Relaxed structures from a DFT study of randomly placed Hf atoms on Si sites in Hf2Si (I4/mcm); 6.2 per 100 lattice sites, or 19% of the Si sites

They can include metastable forms, forms that only their symmetry keeps from distorting, and reference structures, such as a clean host or a free molecule. Many lattices were held, and may come from another functional. Learned potentials proposed many of the starting structures, and made any amorphous part.

A periodic cell (153 Hf and 57 Si atoms), relaxed in PBEsol with the lattice free:
210
Lattice="-13.0958 -6.5387 5.3339 -6.5301 13.0706 -5.2966 -3.2414 -9.7799 -13.2119" pbc="T T T"
Hf -9.77 3.496 -17.213
Hf -7.436 -2.152 -16.001
Hf -8.798 1.109 -15.898
Hf -12.022 2.344 -15.799
Hf -10.704 -1.073 -15.749
Hf -9.626 -3.4 -14.581
Si -13.032 0.034 -14.52
Si -9.747 3.349 -14.548
Hf -8.813 -7.574 -13.306
Hf -14.172 -4.182 -13.285
Hf -15.325 -1.013 -13.26
Hf -10.737 1.079 -13.261
Hf -8.618 5.623 -13.313
Hf -11.926 -2.29 -13.219
Hf -18.535 -2.173 -13.243
Hf -8.758 -1.06 -13.162
Hf -14.165 2.285 -13.207
Hf -7.541 2.297 -13.237
Hf -12.176 4.371 -13.235
Hf -10.85 -5.526 -13.137
Hf -7.463 -4.417 -13.096
Si -9.818 -9.788 -11.921
Hf -6.515 -6.807 -11.894
Hf -13.185 -6.486 -11.881
Hf -19.502 -6.361 -11.859
Si -16.334 -3.17 -11.91
Hf -6.414 -0.054 -11.904
Hf -12.997 -0.02 -11.866
Hf -9.864 3.449 -11.903
Si -9.744 -3.278 -11.847
Hf -12.012 -10.813 -10.581
Hf -5.585 -4.412 -10.62
Hf -20.534 -2.145 -10.55
Hf -17.348 -1.005 -10.562
Hf -14.154 4.237 -10.56
Hf -8.747 7.55 -10.632
Hf -8.778 -11.962 -10.547
Hf -14.179 -8.867 -10.549
Hf -17.33 -7.637 -10.483
Hf -10.798 -7.601 -10.547
Hf -15.479 -5.35 -10.536
Hf -11.954 -4.202 -10.474
Hf -18.473 -4.143 -10.471
Hf -14.142 -2.239 -10.462
Hf -15.302 1.075 -10.46
Hf -8.737 1.082 -10.465
Hf -7.516 4.309 -10.536
Hf -7.707 -8.832 -10.416
Hf -8.781 -5.443 -10.443
Hf -7.599 -2.263 -10.406
Hf -10.758 -1.078 -10.401
Hf -12.01 2.222 -10.363
Hf -10.937 5.599 -10.397
Hf -4.288 -7.407 -10.3
Si -13.009 -13.023 -9.292
Si -16.358 -9.851 -9.252
Si -6.525 6.571 -9.312
Si -9.875 -9.807 -9.184
Si -19.612 -6.492 -9.213
Si -6.634 -6.502 -9.187
Hf -3.28 -3.512 -9.174
Si -16.319 -3.155 -9.163
Si -19.517 0.034 -9.232
Si -6.531 0 -9.179
Si -16.347 3.265 -9.194
Si -9.773 3.271 -9.174
Hf -13.157 -6.521 -9.125
Si -9.792 -3.257 -9.09
Si -13.065 -0.01 -9.145
Hf -15.197 -14 -8.058
Hf -17.382 -12.039 -7.977
Hf -18.555 -8.879 -7.965
Hf -17.307 -5.393 -7.972
Hf -5.436 4.213 -8.024
Hf -7.564 8.811 -8.022
Hf -10.823 -12.011 -7.92
Hf -14.103 -10.844 -7.945
Hf -8.829 -7.589 -7.872
Hf -18.552 -2.192 -7.906
Hf -17.352 1.045 -7.9
Hf -4.29 1.03 -7.907
Hf -14.099 2.248 -7.86
Hf -8.758 5.504 -7.921
Hf -10.806 7.589 -7.887
Hf -12.04 -8.816 -7.803
Hf -15.439 -7.642 -7.796
Hf -10.799 -5.457 -7.783
Hf -7.595 -4.282 -7.826
Hf -14.16 -4.205 -7.793
Hf -12.045 -2.228 -7.843
Hf -5.531 -2.212 -7.791
Hf -15.306 -0.999 -7.832
Hf -8.773 -1.004 -7.838
Hf -10.817 1.035 -7.821
Hf -7.557 2.246 -7.828
Hf -11.995 4.274 -7.787
Hf -4.406 -5.663 -7.715
Si -9.792 9.856 -6.669
Si -12.989 -13.045 -6.649
Si -16.336 3.253 -6.561
Hf -6.365 6.496 -6.649
Si -16.351 -9.892 -6.543
Si -9.829 -9.806 -6.538
Si -13.098 -6.535 -6.469
Si -6.653 -6.546 -6.496
Si -16.361 -3.236 -6.528
Si -9.823 -3.214 -6.533
Si -3.257 -3.249 -6.53
Si -19.557 -0.008 -6.548
Si -13.071 0.006 -6.536
Si -6.538 0.016 -6.542
Si -9.798 3.278 -6.526
Si -13.048 6.544 -6.496
Hf -7.517 10.974 -5.49
Hf -15.164 -12.137 -5.373
Hf -8.704 7.523 -5.421
Hf -5.461 8.855 -5.353
Hf -12.024 -10.832 -5.263
Hf -8.897 -5.439 -5.273
Hf -5.512 -4.254 -5.293
Hf -15.309 1.036 -5.256
Hf -8.781 1.043 -5.25
Hf -5.484 2.237 -5.298
Hf -18.571 2.258 -5.29
Hf -14.091 4.298 -5.269
Hf -12.063 8.821 -5.323
Hf -14.115 -8.79 -5.246
Hf -10.858 -7.58 -5.195
Hf -15.344 -5.508 -5.231
Hf -18.556 -4.278 -5.155
Hf -12.057 -4.282 -5.196
Hf -14.11 -2.231 -5.244
Hf -7.585 -2.214 -5.228
Hf -17.358 -1.034 -5.234
Hf -10.849 -1.003 -5.221
Hf -4.302 -1.005 -5.25
Hf -12.05 2.241 -5.247
Hf -7.61 4.265 -5.209
Hf -4.177 5.417 -5.246
Hf -10.815 5.519 -5.213
Hf -17.31 -7.684 -5.115
Si -3.254 -3.269 -3.999
Si -6.552 0.017 -3.968
Si -3.211 3.199 -4.031
Si -16.32 3.307 -4.007
Si -6.498 6.536 -4.008
Si -13.092 6.57 -3.976
Hf -9.688 9.769 -3.956
Si -13.097 -6.537 -3.908
Si -16.309 -3.283 -3.926
Si -9.836 -3.225 -3.91
Si -13.093 -0.002 -3.946
Si -9.83 3.263 -3.948
Hf -6.686 -6.502 -3.827
Hf -2.217 -1.007 -2.76
Hf -17.285 1.102 -2.768
Hf -5.436 4.154 -2.803
Hf -5.508 -2.224 -2.686
Hf -4.305 1.01 -2.694
Hf -14.105 2.244 -2.657
Hf -18.565 4.314 -2.739
Hf -12.068 4.334 -2.652
Hf -15.322 5.546 -2.682
Hf -8.835 5.517 -2.673
Hf -14.101 8.806 -2.671
Hf -12.028 -8.753 -2.605
Hf -15.319 -7.572 -2.568
Hf -10.862 -5.477 -2.612
Hf -14.099 -4.308 -2.611
Hf -12.072 -2.23 -2.619
Hf -15.325 -1.046 -2.621
Hf -8.787 -1.014 -2.623
Hf -10.859 1.02 -2.642
Hf -7.581 2.239 -2.637
Hf -10.901 7.54 -2.59
Hf -14 -10.866 -2.537
Hf -8.88 -7.599 -2.51
Hf -7.626 -4.19 -2.531
Si -6.537 -0.013 -1.37
Si -3.25 3.225 -1.394
Si -16.329 3.303 -1.372
Si -9.845 3.28 -1.358
Si -13.126 6.583 -1.373
Si -13.07 -6.533 -1.3
Si -16.334 -3.302 -1.303
Si -9.85 -3.227 -1.294
Si -13.105 -0.021 -1.346
Hf -2.21 0.893 -0.302
Hf -17.409 5.555 -0.19
Hf -15.321 1.027 -0.056
Hf -8.754 1.003 -0.083
Hf -12.136 2.172 -0.088
Hf -14.03 4.379 -0.095
Hf -14.088 -8.77 0.029
Hf -10.828 -7.546 -0.015
Hf -15.303 -5.53 -0.026
Hf -8.794 -5.465 0.019
Hf -12.05 -4.275 -0.012
Hf -14.124 -2.248 -0.018
Hf -7.593 -2.207 -0.017
Hf -10.875 -1.005 -0.002
Hf -4.358 -1.025 -0.046
Si -13.058 -6.514 1.277
Si -9.81 -3.228 1.3
Si -13.132 -0.033 1.312
Hf -10.816 -5.466 2.578
Hf -14.077 -4.291 2.589
Hf -12.035 -2.236 2.626
Hf -15.335 -1.081 2.632
Si -13.032 -6.5 3.853

A periodic cell (153 Hf and 57 Si atoms), relaxed in PBEsol with the lattice free:
210
Lattice="-3.2633 -3.2449 -13.2412 -3.2544 -16.315 2.6703 -16.3309 3.271 2.6446" pbc="T T T"
Si -6.53 -6.533 -11.866
Si -3.215 -3.221 -11.888
Si -9.815 -3.295 -11.825
Hf -7.713 -15.405 -10.716
Hf -5.622 -10.922 -10.656
Hf -8.817 -11.981 -10.633
Hf -4.363 -7.47 -10.551
Hf -5.502 -4.298 -10.608
Hf -17.32 -0.994 -10.568
Hf -12.025 -10.816 -10.529
Hf -7.502 -8.678 -10.459
Hf -15.3 -5.455 -10.54
Hf -8.759 -5.51 -10.534
Hf -12.043 -4.299 -10.491
Hf -14.117 -2.265 -10.53
Hf -7.587 -2.24 -10.543
Hf -10.892 -7.479 -10.433
Hf -6.655 -13.195 -9.268
Si -16.273 -9.793 -9.278
Hf -19.591 -6.559 -9.348
Si -16.312 -3.236 -9.259
Si -9.856 -16.314 -9.231
Si -13.058 -13.011 -9.237
Si -9.808 -9.75 -9.206
Si -13.106 -6.512 -9.187
Si -6.558 -6.468 -9.221
Si -9.776 -3.305 -9.196
Hf -3.192 -3.201 -9.207
Hf -7.607 -17.263 -7.972
Hf -17.352 -11.974 -7.951
Hf -20.619 -10.799 -8.018
Hf -12.003 -2.298 -7.973
Hf -18.493 -2.233 -7.977
Hf -15.351 -1.036 -7.961
Hf -18.592 -15.192 -7.915
Hf -12.055 -15.238 -7.889
Hf -21.794 -14.013 -7.918
Hf -15.265 -13.978 -7.885
Hf -4.373 -12.142 -7.896
Hf -10.831 -11.984 -7.911
Hf -14.076 -10.805 -7.945
Hf -7.6 -10.794 -7.864
Hf -18.454 -8.857 -7.947
Hf -12.055 -8.738 -7.883
Hf -5.61 -8.664 -7.887
Hf -15.295 -7.568 -7.908
Hf -8.776 -7.53 -7.892
Hf -10.85 -5.495 -7.899
Hf -4.346 -5.528 -7.885
Hf -17.273 -5.425 -7.936
Hf -14.11 -4.282 -7.909
Hf -7.571 -4.29 -7.899
Hf -5.582 -2.209 -7.92
Hf -8.796 -1.04 -7.924
Hf -14.019 -17.4 -7.754
Hf -5.408 -15.311 -7.839
Hf -8.886 -14.111 -7.824
Si -16.34 -16.283 -6.604
Si -9.846 -16.319 -6.565
Si -19.574 -12.957 -6.64
Si -13.047 -12.99 -6.607
Si -6.575 -13.047 -6.565
Si -16.268 -9.803 -6.605
Si -9.816 -9.758 -6.575
Hf -19.612 -6.542 -6.597
Si -13.085 -6.508 -6.599
Si -6.568 -6.496 -6.574
Si -16.29 -3.251 -6.602
Si -9.801 -3.276 -6.619
Si -3.266 -3.282 -6.608
Hf -13.039 0.017 -6.648
Hf -4.349 -0.978 -5.465
Hf -20.537 -15.165 -5.354
Hf -7.57 -2.22 -5.356
Hf -5.413 -17.201 -5.253
Hf -7.595 -15.289 -5.313
Hf -14.015 -15.208 -5.335
Hf -10.846 -14.056 -5.298
Hf -4.29 -14.052 -5.306
Hf -17.385 -13.984 -5.346
Hf -15.262 -12.006 -5.285
Hf -8.804 -11.991 -5.279
Hf -18.492 -10.797 -5.301
Hf -12.033 -10.782 -5.284
Hf -14.084 -8.742 -5.28
Hf -7.588 -8.736 -5.285
Hf -17.249 -7.607 -5.262
Hf -10.849 -7.525 -5.275
Hf -15.277 -5.46 -5.271
Hf -8.785 -5.494 -5.296
Hf -12.042 -4.29 -5.291
Hf -5.566 -4.32 -5.312
Hf -18.474 -4.194 -5.254
Hf -5.595 -10.831 -5.193
Hf -4.352 -7.474 -5.206
Hf -14.122 -2.254 -5.204
Hf -17.284 -1.104 -5.213
Hf -10.759 -1.045 -5.244
Si -9.833 -16.282 -4.01
Si -19.52 -12.983 -3.954
Si -13.044 -13.008 -3.958
Si -6.574 -13.046 -3.988
Si -16.274 -9.796 -3.961
Si -9.818 -9.75 -3.984
Si -13.074 -6.509 -3.966
Si -6.565 -6.525 -3.966
Si -9.787 -3.272 -4.005
Hf -3.273 -3.247 -3.985
Si -13.05 0.016 -3.964
Si -3.256 -9.796 -3.881
Hf -19.616 -6.525 -3.862
Si -16.274 -3.281 -3.902
Hf -5.515 -15.249 -2.797
Hf -8.688 -0.957 -2.786
Hf -17.294 1.034 -2.802
Hf -12.033 -15.247 -2.676
Hf -8.789 -14.063 -2.683
Hf -4.3 -12.059 -2.688
Hf -17.298 -11.981 -2.666
Hf -10.82 -11.986 -2.661
Hf -14.058 -10.803 -2.652
Hf -7.596 -10.79 -2.686
Hf -5.532 -8.769 -2.661
Hf -12.042 -8.721 -2.657
Hf -8.792 -7.524 -2.677
Hf -10.856 -5.5 -2.693
Hf -7.544 -4.309 -2.729
Hf -18.487 -2.287 -2.673
Hf -12.084 -2.207 -2.688
Hf -18.575 -15.236 -2.613
Hf -15.235 -14.018 -2.577
Hf -18.475 -8.819 -2.564
Hf -15.27 -7.553 -2.64
Hf -17.278 -5.461 -2.558
Hf -4.329 -5.545 -2.59
Hf -14.078 -4.3 -2.626
Hf -5.532 -2.164 -2.613
Hf -15.262 -1.039 -2.61
Hf -2.102 -1.096 -2.446
Si -9.785 -16.293 -1.386
Si -19.505 -12.986 -1.355
Si -6.543 -13.034 -1.398
Si -3.29 -9.853 -1.383
Si -9.823 -9.715 -1.38
Si -13.037 -13.019 -1.343
Si -16.253 -9.777 -1.323
Si -13.05 -6.524 -1.319
Si -6.564 -6.522 -1.349
Si -16.286 -3.252 -1.29
Si -3.222 -3.26 -1.288
Hf -9.791 -3.165 -1.325
Si -13.044 0.012 -1.321
Hf -6.322 0.138 -1.324
Hf -7.391 -15.448 -0.351
Hf -10.85 -14.04 -0.104
Hf -8.868 -11.903 -0.138
Hf -5.53 -10.857 -0.083
Hf -18.472 -10.744 -0.077
Hf -7.599 -8.747 -0.071
Hf -4.271 -7.632 -0.124
Hf -5.446 -4.22 -0.051
Hf -8.68 0.961 -0.077
Hf -14.075 -15.258 0.001
Hf -17.275 -14.079 -0.028
Hf -15.261 -12.006 -0.024
Hf -12.012 -10.778 -0.033
Hf -14.065 -8.75 -0.001
Hf -17.33 -7.572 0.019
Hf -10.835 -7.542 -0.012
Hf -15.267 -5.51 -0.016
Hf -8.788 -5.471 0.02
Hf -2.29 -5.49 -0.036
Hf -18.561 -4.288 0.009
Hf -14.061 -2.203 -0.006
Hf -17.297 -1.016 0.045
Hf -4.382 -14.037 0.074
Hf -12.043 -4.33 0.088
Hf -1.001 -2.229 0.083
Hf -10.876 -0.972 0.114
Hf -15.238 1.051 0.067
Hf -7.544 -2.203 0.15
Hf -4.248 -1.102 0.159
Hf -6.842 -13.197 1.302
Hf -19.578 -12.988 1.319
Si -13.029 -13.036 1.296
Si -3.314 -9.862 1.25
Si -16.288 -9.779 1.315
Si -9.787 -9.72 1.285
Si -13.036 -6.559 1.329
Hf -6.469 -6.429 1.336
Si -16.304 -3.27 1.259
Si -13.051 0.024 1.34
Si -9.82 -3.248 1.39
Hf -10.806 -11.88 2.54
Hf -17.41 -5.593 2.52
Hf -15.276 -14.108 2.604
Hf -14.099 -10.799 2.587
Hf -18.545 -8.786 2.602
Hf -11.998 -8.759 2.638
Hf -15.261 -7.552 2.644
Hf -14.002 -4.344 2.58
Hf -15.242 -0.975 2.592
Hf -5.437 -15.317 2.745
Hf -17.292 -11.976 2.716
Hf -7.617 -10.8 2.684
Hf -10.824 -5.498 2.691
Hf -8.974 -14.02 3.011
Hf -12.972 -13.077 4.004
Si -19.523 -13.013 4.034
Si -16.312 -9.754 3.953

A periodic cell (153 Hf and 57 Si atoms), relaxed in PBEsol with the lattice free:
210
Lattice="-13.0364 6.551 -0.0298 3.2597 9.7708 13.2014 3.2529 9.8708 -13.2791" pbc="T T T"
Si 3.27 9.934 -12.009
Hf -8.809 14.269 -10.809
Hf -1.037 10.933 -10.653
Hf -4.271 12.094 -10.697
Hf 2.248 12.118 -10.672
Hf -7.533 17.483 -10.736
Hf 1.063 8.926 -10.615
Hf -2.161 14.08 -10.552
Hf -5.63 15.285 -10.578
Si -9.735 16.454 -9.4
Si -3.234 9.886 -9.316
Hf -6.663 12.961 -9.337
Si 0.038 13.119 -9.315
Si -3.264 16.375 -9.29
Hf 2.252 7.656 -8.086
Hf 1.05 10.886 -8.066
Hf -5.504 17.445 -8.081
Hf -8.737 18.678 -8.113
Hf -1.022 8.864 -7.971
Hf -2.21 12.092 -8.014
Hf -4.298 14.128 -7.995
Hf 2.243 14.165 -8.031
Hf -1.017 15.346 -8.002
Hf -7.532 15.389 -8.041
Hf -5.43 10.822 -7.933
Hf -8.869 12.009 -7.896
Si -9.746 16.429 -6.794
Si -6.504 19.724 -6.798
Si 0.035 6.633 -6.656
Si -3.245 9.89 -6.67
Si -6.484 13.084 -6.664
Si 0.018 13.106 -6.735
Si -3.309 16.365 -6.732
Hf -7.427 17.461 -5.631
Hf 1.141 8.863 -5.458
Hf 2.238 12.086 -5.461
Hf -8.7 14.111 -5.457
Hf 4.208 14.234 -5.515
Hf -1.076 17.378 -5.475
Hf -4.329 18.603 -5.465
Hf -2.302 7.666 -5.447
Hf -1.001 10.875 -5.416
Hf -2.236 14.134 -5.437
Hf -5.509 15.329 -5.354
Hf 1.043 15.369 -5.442
Hf -5.468 8.806 -5.306
Hf -7.536 10.882 -5.276
Hf -10.843 12.141 -5.271
Hf -4.275 12.089 -5.327
Si 0.035 13.112 -4.158
Hf -9.521 16.361 -4.071
Si -3.286 16.382 -4.107
Si 3.26 16.445 -4.127
Hf -6.678 19.744 -4.086
Si -3.251 9.853 -4.038
Si -6.53 13.124 -4.047
Hf -0.119 6.69 -3.949
Si -9.755 9.847 -3.924
Hf 2.286 14.246 -2.903
Hf -1.053 15.309 -2.86
Hf -4.274 7.523 -2.765
Hf 1.175 10.727 -2.83
Hf -5.569 10.947 -2.806
Hf -2.199 12.056 -2.838
Hf -5.605 17.468 -2.835
Hf -2.215 18.69 -2.82
Hf -4.31 14.115 -2.74
Hf 1.028 17.385 -2.737
Hf -4.333 20.7 -2.725
Hf -7.599 22.003 -2.714
Hf 1.048 4.346 -2.567
Hf -7.511 8.801 -2.636
Hf -8.695 12.077 -2.631
Hf -2.262 5.466 -2.537
Hf 2.232 7.554 -2.544
Hf -1.125 8.908 -2.529
Hf -7.442 15.225 -2.541
Hf -8.863 18.598 -2.506
Hf 0.142 12.999 -1.455
Si 3.24 16.449 -1.462
Si -3.354 22.908 -1.451
Si -6.508 6.52 -1.38
Si -9.756 9.865 -1.352
Hf -3.334 16.509 -1.389
Si -6.558 19.656 -1.386
Si -0.012 19.68 -1.413
Si -3.242 3.277 -1.288
Hf -3.497 9.809 -1.32
Si -6.476 13.048 -1.302
Si -9.761 16.275 -1.323
Si 0.002 6.553 -1.25
Hf -7.627 4.176 -0.174
Hf -2.288 14.206 -0.166
Hf 5.562 17.519 -0.211
Hf 2.196 18.685 -0.153
Hf -10.815 5.537 -0.086
Hf -8.774 7.643 -0.114
Hf 4.228 14.115 -0.146
Hf 1.074 15.399 -0.125
Hf -2.258 20.683 -0.108
Hf 4.298 20.697 -0.104
Hf -5.557 21.886 -0.08
Hf 1.043 21.897 -0.051
Hf -1.014 4.309 0.038
Hf -4.224 5.492 -0.046
Hf -11.981 8.826 -0.045
Hf -1.139 10.721 0
Hf -7.526 10.847 -0.035
Hf -10.78 12.072 0.016
Hf -8.717 14.085 0.014
Hf -7.568 17.375 -0.018
Hf -0.976 17.467 -0.03
Hf -4.373 18.713 0.011
Hf -2.184 7.574 0.101
Hf -5.616 8.66 0.132
Hf 1.048 8.761 0.08
Hf 2.342 11.922 0.076
Hf -4.294 12.091 0.094
Hf -5.526 15.244 0.052
Hf 3.379 16.418 1.224
Si -6.643 19.661 1.197
Si 0.007 19.676 1.23
Si -3.308 22.898 1.173
Si -3.232 3.275 1.318
Hf -6.614 6.329 1.315
Si -9.752 9.842 1.283
Si -6.529 13.044 1.341
Hf -0.062 13.051 1.307
Si -9.749 16.29 1.349
Si -3.255 16.391 1.266
Si 0.017 6.536 1.369
Si -3.28 9.762 1.394
Hf -4.41 20.552 2.442
Hf -5.597 17.466 2.461
Hf -2.172 18.661 2.539
Hf 1.042 4.3 2.625
Hf -2.219 5.495 2.65
Hf -7.545 8.788 2.629
Hf -8.738 12.046 2.609
Hf -4.284 14.026 2.583
Hf -7.518 15.293 2.645
Hf 1.029 17.46 2.574
Hf -8.78 18.561 2.595
Hf -7.479 21.843 2.646
Hf -4.291 7.542 2.699
Hf 2.245 7.547 2.664
Hf -1.02 8.768 2.678
Hf -5.486 10.841 2.657
Hf 1.07 10.774 2.731
Hf 2.217 14.169 2.723
Hf -1.024 15.364 2.697
Hf -2.273 11.98 2.766
Si 0.008 6.532 3.942
Si -9.764 9.827 3.889
Si -6.508 13.07 3.944
Si -9.76 16.326 3.926
Hf -3.361 16.385 3.91
Si 3.229 16.427 3.906
Si -6.576 19.585 3.909
Si -3.274 9.774 3.996
Si 0.019 13.066 4.018
Hf 4.19 14.191 5.138
Hf -7.525 10.842 5.213
Hf -10.786 12.071 5.195
Hf -7.569 17.285 5.185
Hf -2.239 7.537 5.254
Hf -5.533 8.764 5.277
Hf 1.045 8.77 5.267
Hf -1.002 10.828 5.292
Hf -4.288 12.043 5.256
Hf 2.267 12.024 5.313
Hf -8.726 14.112 5.267
Hf -2.196 14.073 5.348
Hf 1.043 15.337 5.294
Hf -0.995 17.434 5.268
Hf -4.344 18.635 5.313
Hf -5.527 15.257 5.36
Si 0.011 6.548 6.526
Si -3.278 9.793 6.522
Si -6.508 13.06 6.573
Si 0.048 13.08 6.597
Si -9.768 16.337 6.579
Si -3.247 16.333 6.623
Hf -6.684 19.551 6.606
Hf -0.952 8.747 7.785
Hf -8.728 12.091 7.801
Hf -2.175 12.102 7.843
Hf 2.226 7.574 7.885
Hf -5.537 10.84 7.854
Hf 1.066 10.851 7.921
Hf -4.298 14.084 7.918
Hf 2.253 14.109 7.86
Hf -7.551 15.291 7.889
Hf -1.003 15.292 7.941
Hf -5.462 17.322 7.992
Hf -8.836 18.53 7.999
Hf -3.173 9.812 9.18
Si -6.549 13.053 9.213
Si 0.04 13.072 9.222
Si -9.772 16.328 9.217
Si -3.247 16.314 9.226
Hf 1.038 8.782 10.497
Hf -8.767 14.118 10.507
Hf -2.197 14.063 10.541
Hf -5.51 15.276 10.532
Hf -7.527 17.374 10.541
Hf -0.957 10.886 10.618
Hf -4.361 12.049 10.584
Hf 2.236 12.036 10.552
Si 3.272 9.836 11.831

A periodic cell (140 Hf and 70 Si atoms), relaxed in PBEsol with the lattice free:
210
Lattice="-13.0241 -6.5106 5.1361 -6.5124 13.0225 -5.1357 -3.2548 -9.7644 -12.8349" pbc="T T T"
Si -9.768 3.258 -16.688
Hf -7.53 -2.235 -15.404
Hf -10.787 -1.017 -15.401
Hf -8.748 1.023 -15.404
Hf -12.004 2.238 -15.402
Si -9.766 -3.253 -14.119
Si -13.024 0.002 -14.12
Si -9.766 3.258 -14.12
Hf -5.491 -8.744 -12.836
Hf -8.747 -7.529 -12.833
Hf -10.787 -5.491 -12.836
Hf -14.043 -4.272 -12.833
Hf -7.531 -4.272 -12.833
Hf -18.516 -2.232 -12.836
Hf -12.004 -2.232 -12.836
Hf -15.26 -1.017 -12.834
Hf -8.747 -1.018 -12.834
Hf -10.787 1.02 -12.837
Hf -14.044 2.239 -12.834
Hf -7.532 2.238 -12.834
Hf -12.004 4.278 -12.837
Hf -8.748 5.493 -12.835
Si -9.767 -9.764 -11.552
Si -19.534 -6.508 -11.551
Si -13.022 -6.508 -11.551
Si -6.51 -6.509 -11.552
Si -16.28 -3.253 -11.552
Si -9.768 -3.254 -11.552
Si -13.022 0.002 -11.552
Si -6.51 0.002 -11.553
Si -9.768 3.257 -11.553
Hf -8.748 -11.999 -10.268
Hf -12.003 -10.784 -10.266
Hf -14.043 -8.746 -10.268
Hf -7.53 -8.747 -10.269
Hf -17.299 -7.528 -10.265
Hf -10.787 -7.528 -10.266
Hf -4.275 -7.528 -10.266
Hf -15.26 -5.488 -10.268
Hf -8.748 -5.488 -10.269
Hf -18.516 -4.273 -10.266
Hf -12.004 -4.273 -10.266
Hf -5.491 -4.274 -10.267
Hf -20.555 -2.235 -10.269
Hf -14.043 -2.235 -10.269
Hf -7.531 -2.236 -10.27
Hf -17.3 -1.017 -10.266
Hf -10.788 -1.017 -10.266
Hf -15.26 1.023 -10.269
Hf -8.748 1.022 -10.27
Hf -12.004 2.237 -10.267
Hf -14.043 4.275 -10.27
Hf -7.531 4.275 -10.27
Hf -10.788 5.493 -10.267
Hf -8.749 7.533 -10.27
Si -13.024 -13.02 -8.984
Si -16.278 -9.764 -8.984
Si -9.766 -9.764 -8.984
Si -19.536 -6.509 -8.984
Si -13.024 -6.509 -8.984
Si -6.512 -6.51 -8.985
Si -16.279 -3.253 -8.984
Si -9.766 -3.254 -8.985
Si -19.536 0.002 -8.985
Si -13.024 0.002 -8.985
Si -6.512 0.001 -8.986
Si -16.279 3.258 -8.985
Si -9.767 3.257 -8.985
Si -6.513 6.512 -8.987
Hf -15.259 -14.04 -7.698
Hf -17.298 -12.002 -7.701
Hf -10.786 -12.002 -7.701
Hf -14.043 -10.783 -7.698
Hf -18.516 -8.743 -7.701
Hf -12.004 -8.744 -7.701
Hf -15.26 -7.529 -7.698
Hf -8.747 -7.529 -7.699
Hf -17.299 -5.491 -7.701
Hf -10.787 -5.491 -7.701
Hf -4.275 -5.492 -7.702
Hf -14.044 -4.273 -7.699
Hf -7.532 -4.273 -7.699
Hf -18.516 -2.233 -7.701
Hf -12.004 -2.233 -7.702
Hf -5.492 -2.233 -7.702
Hf -15.26 -1.018 -7.699
Hf -8.748 -1.019 -7.7
Hf -17.299 1.02 -7.702
Hf -10.787 1.019 -7.702
Hf -4.275 1.019 -7.703
Hf -14.044 2.238 -7.699
Hf -7.532 2.238 -7.7
Hf -12.005 4.278 -7.702
Hf -5.493 4.278 -7.703
Hf -8.748 5.492 -7.7
Hf -10.788 7.53 -7.703
Hf -7.532 8.749 -7.701
Si -13.022 -13.02 -6.416
Si -16.28 -9.765 -6.417
Si -9.768 -9.765 -6.417
Si -13.022 -6.509 -6.417
Si -6.51 -6.51 -6.417
Si -16.28 -3.254 -6.417
Si -9.768 -3.254 -6.418
Si -3.256 -3.254 -6.418
Si -19.535 0.002 -6.417
Si -13.023 0.001 -6.418
Si -6.511 0.001 -6.418
Si -16.281 3.257 -6.418
Si -9.768 3.256 -6.419
Si -13.023 6.512 -6.418
Si -6.511 6.512 -6.419
Si -9.769 9.767 -6.419
Hf -15.26 -11.999 -5.133
Hf -12.003 -10.785 -5.131
Hf -14.043 -8.747 -5.134
Hf -17.3 -7.528 -5.131
Hf -10.788 -7.529 -5.131
Hf -15.26 -5.488 -5.134
Hf -8.748 -5.489 -5.134
Hf -18.516 -4.274 -5.131
Hf -12.004 -4.274 -5.132
Hf -5.492 -4.274 -5.132
Hf -14.043 -2.236 -5.134
Hf -7.531 -2.236 -5.135
Hf -17.3 -1.017 -5.132
Hf -10.788 -1.018 -5.132
Hf -4.276 -1.018 -5.132
Hf -15.261 1.022 -5.135
Hf -8.749 1.022 -5.135
Hf -18.516 2.237 -5.132
Hf -12.004 2.237 -5.133
Hf -5.492 2.237 -5.133
Hf -14.044 4.275 -5.135
Hf -7.531 4.274 -5.136
Hf -10.788 5.493 -5.133
Hf -4.276 5.493 -5.133
Hf -8.749 7.533 -5.136
Hf -12.005 8.748 -5.133
Hf -5.493 8.747 -5.134
Hf -7.532 10.785 -5.137
Si -6.512 -6.51 -3.85
Si -9.766 -3.254 -3.85
Si -3.255 -3.254 -3.851
Si -13.024 0.001 -3.851
Si -6.512 0.001 -3.851
Si -16.279 3.257 -3.851
Si -9.767 3.257 -3.851
Si -3.255 3.256 -3.851
Si -13.025 6.512 -3.852
Si -6.513 6.512 -3.852
Si -9.767 9.767 -3.852
Si -16.278 -9.765 -3.849
Si -13.024 -6.51 -3.85
Si -16.279 -3.254 -3.85
Hf -14.044 -10.784 -2.563
Hf -12.004 -8.744 -2.567
Hf -15.26 -7.529 -2.564
Hf -8.748 -7.53 -2.564
Hf -10.787 -5.492 -2.567
Hf -14.044 -4.273 -2.564
Hf -7.532 -4.274 -2.564
Hf -12.004 -2.234 -2.567
Hf -5.493 -2.234 -2.568
Hf -15.26 -1.019 -2.565
Hf -8.748 -1.019 -2.565
Hf -2.236 -1.019 -2.566
Hf -17.3 1.019 -2.568
Hf -10.787 1.019 -2.568
Hf -4.275 1.019 -2.568
Hf -14.044 2.237 -2.565
Hf -7.532 2.237 -2.565
Hf -18.517 4.278 -2.568
Hf -12.005 4.277 -2.568
Hf -5.493 4.277 -2.568
Hf -15.261 5.492 -2.566
Hf -8.748 5.492 -2.566
Hf -10.788 7.53 -2.569
Hf -14.045 8.748 -2.566
Si -13.023 -6.51 -1.282
Si -16.281 -3.254 -1.283
Si -9.768 -3.255 -1.283
Si -13.023 0.001 -1.283
Si -6.511 0.001 -1.284
Si -16.281 3.256 -1.284
Si -9.769 3.256 -1.284
Si -3.257 3.256 -1.285
Si -13.023 6.512 -1.284
Hf -14.043 -8.747 0.001
Hf -10.788 -7.529 0.003
Hf -15.261 -5.489 0.001
Hf -8.749 -5.49 0
Hf -12.004 -4.274 0.003
Hf -14.043 -2.236 0
Hf -7.531 -2.237 0
Hf -10.788 -1.018 0.003
Hf -4.276 -1.019 0.002
Hf -15.261 1.022 0
Hf -8.749 1.021 -0.001
Hf -12.004 2.236 0.002
Hf -14.044 4.274 -0.001
Hf -17.301 5.493 0.002
Si -13.024 -6.51 1.284
Si -9.767 -3.255 1.284
Si -13.025 0.001 1.284
Hf -10.787 -5.492 2.567
Hf -14.044 -4.274 2.57
Hf -12.005 -2.234 2.567
Hf -15.26 -1.019 2.57
Si -13.023 -6.51 3.852
